Relaxed structures from a DFT study of these cases:
- an O vacancy near the interface of amorphous HfO2 on amorphous In3GaZn2O8
- an O vacancy with added F near the interface of amorphous HfO2 on amorphous In3GaZn2O8

They can include metastable forms and reference structures, such as a clean host or a free molecule. Learned potentials proposed many of the starting structures, and made any amorphous part.

A periodic cell (FGa10Hf40In30O159Zn20, charge +1), relaxed in HSE06:
260
Lattice="11 0 0 0 11 0 0 0 26.6804" pbc="T T T"
O 4.325 5.825 0.321
In 1.762 9.228 0.267
F 4.636 0.362 0.603
Zn 6.202 1.7 0.61
Ga 0.807 4.107 0.744
O 3.582 8.38 0.708
O 10.439 5.428 0.9
In 9.685 1.809 1.004
O 0.372 7.824 1.131
O 6.84 10.018 1.295
O 7.016 5.237 1.428
Zn 6.833 7.264 1.383
O 8.775 7.462 1.595
In 2.062 1.016 1.835
In 9.825 9.344 1.808
O 0.606 2.568 1.856
O 0.817 10.272 1.89
Zn 5.595 3.931 2.036
O 1.889 5.115 1.951
In 3.662 6.545 2.114
In 4.915 9.544 2.072
O 9.223 0.255 2.422
In 8.856 5.271 2.378
Ga 0.731 6.506 2.435
O 6.479 2.192 2.491
O 3.544 2.264 2.531
Zn 7.271 0.295 2.731
O 9.206 3.196 2.771
O 5.404 7.603 2.751
O 3.196 10.466 2.89
O 2.133 7.441 3.213
Zn 2.982 3.875 3.34
O 4.617 5.021 3.338
O 10.465 6.014 3.638
In 1.624 9.346 3.724
Zn 4.26 0.993 3.828
O 5.716 10.666 3.761
Zn 7.72 2.574 3.943
O 10.338 9.101 3.909
In 10.995 3.345 4.034
O 0.62 1.308 4.346
O 7.908 5.625 4.266
In 9.946 0.105 4.549
In 5.782 6.491 4.611
In 9.232 7.409 4.686
O 1.794 4.066 4.792
O 7.268 8.082 4.843
O 8.007 0.684 4.866
O 3.442 1.264 5.523
In 6.595 9.853 5.471
O 7.055 3.104 5.68
O 9.785 3.699 5.657
O 3.821 6.883 5.656
O 1.867 9.287 5.767
Ga 8.084 4.666 5.889
In 1.51 1.12 6.284
In 2.587 5.272 6.279
O 6.304 5.507 6.357
O 10.644 0 6.547
O 4.74 9.658 6.471
O 9.889 7.916 6.566
Ga 3.35 8.423 6.551
Ga 4.23 0.386 6.94
In 7.625 1.436 6.906
Zn 5.497 3.581 6.904
Zn 0.324 9.146 6.994
O 7.51 10.378 7.234
O 5.569 1.546 7.388
O 3.823 4.245 7.519
O 8.795 5.306 7.487
O 0.995 5.504 7.518
In 10.56 3.959 7.686
O 2.712 0.281 7.945
O 0.83 2.241 7.936
Ga 9.137 7.042 7.959
O 9.061 2.293 8.064
Zn 6.358 6.05 8.178
O 2.794 8.076 8.272
In 10.275 0.552 8.579
O 7.52 7.566 8.735
O 6.327 4.069 8.812
O 0.466 9.744 8.88
Zn 1.451 6.704 9.015
In 7.032 9.674 9.118
O 10.393 7.009 9.307
Zn 5.428 1.321 9.415
Zn 2.123 1.914 9.37
In 2.597 9.77 9.54
In 4.303 4.452 9.569
O 5.02 10.389 9.584
O 7.29 1.237 9.746
In 8.012 3.34 9.753
O 10.023 4.219 9.8
O 5.264 6.406 9.832
O 9.034 10.029 9.762
O 3.984 2.44 9.892
O 2.656 5.644 10.266
Ga 10.493 8.785 10.278
O 10.422 1.188 10.523
O 1.312 8.016 10.731
O 2.312 0.432 10.757
Ga 9.787 5.889 10.79
In 6.997 7.045 10.988
In 3.772 7.175 11.128
O 1.649 2.953 11.196
O 7.996 5.255 11.165
O 6.634 9.058 11.177
In 8.525 0.578 11.27
O 9.15 7.647 11.34
O 3.563 9.136 11.543
Ga 5.153 10.121 11.542
In 10.609 3.019 11.578
O 8.515 2.698 11.775
Zn 0.75 0.369 11.851
In 3.558 1.905 11.926
O 4.043 4.056 12.107
In 2.03 4.773 12.118
O 10.794 9.675 12.101
O 5.42 0.873 12.233
O 10.869 5.221 12.176
O 5.396 6.74 12.545
In 1.312 8.309 12.8
Zn 8.046 4.205 12.904
O 8.055 10.69 13.036
In 9.111 8.787 13.091
O 10.827 1.51 13.159
O 2.59 6.588 13.192
Ga 4.976 5.087 13.266
O 2.62 1.002 13.573
O 5.197 9.849 13.677
O 6.392 4.088 13.8
O 10.69 7.483 13.874
O 1.238 3.934 13.963
Zn 5.867 8.043 13.974
O 7.723 7.742 14.11
Hf 6.359 0.407 14.203
Zn 3.372 10.36 14.33
O 9.188 4.606 14.422
Hf 10.971 5.575 14.377
Zn 9.788 0.738 14.695
Hf 1.193 2.032 14.678
O 2.223 8.764 14.675
O 4.321 5.294 15.005
O 5.213 1.924 15.097
Hf 3.14 6.984 15.341
O 8.077 0.456 15.389
O 0.492 10.959 15.4
Zn 8.293 6.709 15.567
O 10.445 2.45 15.658
O 4.893 7.972 15.674
Hf 5.823 3.893 15.765
O 1.49 5.916 15.833
O 2.468 2.371 16.229
O 5.869 10.764 16.187
O 10.01 5.949 16.263
O 3.125 10.712 16.293
O 7.482 2.808 16.391
Hf 9.252 3.864 16.431
O 6.958 5.443 16.385
Hf 1.374 9.736 16.658
Hf 4.342 1.21 16.835
O 7.64 7.936 17.067
Hf 5.815 8.934 17.195
Hf 7.784 0.918 17.308
O 4.658 3.401 17.341
O 2.508 7.824 17.293
O 10.804 8.292 17.383
O 0.147 4.117 17.598
Hf 0.647 6.418 17.644
O 9.472 10.681 17.666
Hf 2.024 3.318 17.9
O 9.258 2.079 18.226
O 8.636 4.651 18.223
O 5.94 1.276 18.318
Hf 7.08 6.02 18.342
Hf 9.043 8.806 18.335
O 5.308 7.388 18.428
O 4.497 9.894 18.533
O 7.224 10.027 18.522
O 1.296 10.663 18.477
O 3.366 1.893 18.675
O 2.192 5.183 18.72
O 0.905 2.132 19.115
Hf 10.492 0.565 19.209
O 5.982 4.811 19.337
Hf 3.606 8.14 19.345
Hf 5.23 3.002 19.42
Hf 10.062 3.673 19.414
O 10.695 5.876 19.509
O 8.359 7.181 19.484
O 1.496 7.721 19.75
O 10.002 9.48 20.019
Hf 5.907 10.714 20.019
Hf 2.501 0.669 20.068
O 6.817 2.446 20.493
Hf 1.536 5.78 20.629
O 4.516 1.046 20.721
O 9.834 1.934 20.676
O 8.739 4.496 20.736
O 3.623 6.593 20.673
O 2.732 9.706 20.738
O 5.11 9.055 20.916
O 0.645 0.185 20.993
O 0.492 3.987 21.027
O 4.288 3.702 21.143
Hf 9.319 6.345 21.116
Hf 0.72 9.075 21.181
O 7.347 10.69 21.373
O 2.302 1.917 21.706
O 0.115 6.984 21.888
Hf 0.311 2.143 22.047
Hf 7.482 3.5 21.95
O 8.043 7.614 22.057
Hf 4.385 5.495 22.225
O 6.406 5.212 22.357
O 2.259 5.622 22.539
Hf 4.138 2.174 22.614
Hf 3.928 9.131 22.562
Hf 8.252 9.522 22.584
O 1.984 8.556 22.821
O 10.255 9.415 22.809
O 4.22 0.044 23.118
O 8.848 5.398 23.07
O 6.206 2.313 23.234
O 8.937 2.599 23.196
O 4.834 7.372 23.259
O 0.586 0.695 23.723
O 4.074 4.047 23.652
Hf 7.225 6.606 23.745
O 0.431 3.266 23.784
Hf 1.358 6.87 23.808
O 7.248 8.689 24.163
O 8.587 10.878 24.256
O 3.192 1.87 24.529
Hf 9.745 4.226 24.489
Hf 7.598 1.715 24.561
Hf 10.529 10.266 24.69
O 3.77 9.209 24.825
O 10.918 5.936 24.899
O 5.733 5.777 24.967
O 2.824 6.309 25.032
Hf 4.042 0.155 25.181
O 6.076 0.281 25.197
Hf 1.132 1.952 25.252
O 7.999 3.556 25.314
O 0.577 8.523 25.263
O 8.372 6.326 25.471
Hf 3.89 4.347 25.628
Hf 4.504 7.404 25.572
Hf 7.324 9.809 25.988
O 10.777 0.629 26.172
O 10.57 3.181 26.181
Zn 6.878 4.808 26.246
O 2.16 3.55 26.265
O 9.292 9.2 26.286
O 2.295 0.273 26.375
Hf 10.004 7.099 26.357
O 6.184 8.168 26.429
O 7.958 1.169 26.588
O 5.31 3.304 26.634
